Relaxed structures: KBa2O6I

One point defect at a time was put into KBa2O6I: O vacancy; K-on-Ba antisite; F interstitial. The perfect cell has 30 atoms. Its lattice was held, and the atoms relaxed.

A neutral O vacancy in KBa2O6I (R-3), 30-atom cell, relaxed in r2SCAN:
29
Lattice="-3.1066 5.3808 0 6.2132 0 0 0 0 -14.6082" pbc="T T T"
K 0.037 0.011 -14.592
Ba 3.13 1.784 -13.42
O -1.43 3.951 -13.4
O 0.452 2.097 -13.278
O 1.128 4.669 -13.157
I -0.052 3.544 -12.189
O -1.244 2.425 -11.221
O -0.558 4.998 -11.108
O 1.33 3.128 -10.986
Ba 2.957 5.299 -10.816
K 2.966 1.685 -9.741
Ba -0.215 3.497 -8.586
O 0.873 0.923 -8.442
O 3.349 3.717 -8.306
O 4.482 0.306 -8.235
I 3.002 5.307 -7.173
O -0.372 1.634 -6.21
Ba 3.165 1.787 -6.171
O -1.501 5.026 -6.207
K 0.144 3.703 -4.904
O 1.873 2.37 -3.681
Ba 0.224 0.162 -3.634
O 3.723 0.463 -3.616
O 4.452 3.036 -3.349
I 3.24 1.885 -2.472
O 2.011 0.747 -1.565
O 4.6 1.381 -1.275
O 2.738 3.293 -1.33
Ba 0.051 3.629 -1.166

A neutral O vacancy in KBa2O6I (R-3), 30-atom cell, relaxed in PBEsol:
29
Lattice="-3.1033 5.375 0 6.2065 0 0 0 0 -14.4624" pbc="T T T"
K 0.035 0.01 -14.442
Ba 3.137 1.786 -13.306
O -1.444 3.919 -13.29
O 0.502 2.116 -13.187
O 1.103 4.713 -13.011
I -0.056 3.531 -12.066
O -1.231 2.355 -11.126
O -0.62 4.954 -10.955
O 1.334 3.136 -10.851
Ba 2.936 5.272 -10.686
K 2.962 1.669 -9.648
Ba -0.221 3.49 -8.505
O 0.842 0.951 -8.385
O 3.375 3.706 -8.236
O 4.441 0.263 -8.135
I 3.007 5.304 -7.097
O -0.401 1.639 -6.128
Ba 3.183 1.784 -6.107
O -1.472 5.06 -6.132
K 0.144 3.708 -4.848
O 1.866 2.349 -3.675
Ba 0.246 0.183 -3.614
O 3.781 0.489 -3.614
O -1.771 3.094 -3.306
I 3.243 1.89 -2.451
O 2.031 0.702 -1.562
O 2.689 3.274 -1.287
O 4.617 1.41 -1.243
Ba 0.043 3.621 -1.141

A neutral K-on-Ba antisite in KBa2O6I (R-3), 30-atom cell, spin-polarized, relaxed in r2SCAN:
30
Lattice="-3.1066 5.3808 0 6.2132 0 0 0 0 -14.6082" pbc="T T T"
K 0 0 -14.567
Ba 3.107 1.794 -13.415
O 0.416 2.134 -13.334
O -1.467 3.954 -13.334
O 1.051 4.674 -13.334
I 0 3.587 -12.228
O -1.095 2.522 -11.148
O 1.47 3.171 -11.148
O -0.375 5.069 -11.148
K 0 0 -10.875
K 3.107 1.794 -9.77
Ba 0 3.587 -8.616
O 4.706 0.407 -8.322
O 1.106 1.102 -8.322
O 3.508 3.872 -8.322
I 0 0 -7.276
O -0.402 1.478 -6.171
O 2.028 4.294 -6.171
O -1.626 4.99 -6.171
Ba 3.107 1.794 -6.053
K 0 3.587 -4.867
Ba 0 0 -3.666
O 3.492 0.301 -3.506
O 1.622 2.206 -3.506
O 4.206 2.873 -3.506
I 3.107 1.794 -2.42
O 2.007 0.715 -1.335
O 4.59 1.38 -1.335
O 2.723 3.285 -1.335
Ba 0 3.587 -1.225

A neutral K-on-Ba antisite in KBa2O6I (R-3), 30-atom cell, spin-polarized, relaxed in PBEsol:
30
Lattice="-3.1033 5.375 0 6.2065 0 0 0 0 -14.4624" pbc="T T T"
K 0 0 -14.413
Ba 3.103 1.792 -13.284
O 0.466 2.14 -13.234
O -1.483 3.901 -13.234
O 1.017 4.709 -13.234
I 0 3.583 -12.111
O -1.076 2.483 -11.029
O 1.491 3.202 -11.029
O -0.415 5.066 -11.029
K 0 0 -10.758
K 3.103 1.792 -9.675
Ba 0 3.583 -8.578
O 4.676 0.362 -8.238
O 1.079 1.145 -8.238
O 3.556 3.868 -8.238
I 0 0 -7.191
O -0.454 1.466 -6.074
O 2.061 4.249 -6.074
O -1.606 5.035 -6.074
Ba 3.103 1.792 -5.981
K 0 3.583 -4.823
Ba 0 0 -3.638
O 3.533 0.305 -3.492
O 1.601 2.163 -3.492
O 4.176 2.907 -3.492
I 3.103 1.792 -2.399
O 2.027 0.678 -1.309
O 4.606 1.416 -1.309
O 2.677 3.28 -1.309
Ba 0 3.583 -1.187

A neutral F interstitial in KBa2O6I (R-3), 30-atom cell, spin-polarized, relaxed in r2SCAN:
31
Lattice="-3.1066 5.3808 0 6.2132 0 0 0 0 -14.6082" pbc="T T T"
Ba 3.092 1.778 -13.393
O 0.346 2.071 -13.3
O -1.495 4 -13.309
O 1.092 4.626 -13.298
I -0.028 3.558 -12.213
O -1.179 2.495 -11.155
Ba 3.054 5.328 -11.152
O 1.446 3.116 -11.132
O -0.388 5.066 -11.141
K 3.049 1.722 -9.642
O 0.69 0.857 -8.81
Ba -0.111 3.592 -8.662
O 3.381 4.089 -8.612
O 4.467 0.312 -7.954
F 1.89 2.611 -7.661
I 6.173 0.049 -7.243
O -1.434 5.069 -6.582
O -0.225 1.606 -6.268
Ba 3.246 1.778 -5.863
O 2.395 4.418 -5.84
K 0.097 3.673 -4.971
Ba 0.063 0.037 -3.521
O 1.684 2.232 -3.491
O 3.531 0.294 -3.419
O 4.311 2.876 -3.429
I 3.144 1.819 -2.373
O 2.011 0.762 -1.3
O 4.592 1.403 -1.253
O 2.743 3.325 -1.326
Ba 0.013 3.603 -1.19
K -3.106 5.38 -0.004

A neutral F interstitial in KBa2O6I (R-3), 30-atom cell, spin-polarized, relaxed in PBEsol:
31
Lattice="-3.1033 5.375 0 6.2065 0 0 0 0 -14.4624" pbc="T T T"
Ba 3.091 1.78 -13.272
O 0.397 2.075 -13.188
O -1.511 3.963 -13.203
O 1.072 4.666 -13.172
I -0.031 3.556 -12.094
O -1.166 2.451 -11.043
O 1.454 3.155 -10.996
O -0.447 5.058 -11.013
Ba 3.047 5.323 -11.037
K 3.041 1.72 -9.547
O 0.67 0.897 -8.734
Ba -0.125 3.595 -8.589
O 3.386 4.079 -8.545
O 4.439 0.285 -7.862
F 1.861 2.616 -7.585
I 6.169 0.035 -7.17
O -1.404 5.081 -6.524
O -0.247 1.589 -6.168
Ba 3.246 1.772 -5.807
O 2.43 4.371 -5.755
K 0.109 3.67 -4.926
Ba 0.073 0.037 -3.491
O 1.675 2.189 -3.484
O 3.587 0.296 -3.398
O 4.3 2.914 -3.4
I 3.146 1.819 -2.349
O 2.03 0.722 -1.278
O 2.691 3.32 -1.298
O 4.603 1.444 -1.21
Ba 0.01 3.603 -1.174
K 0 0.002 -0.007
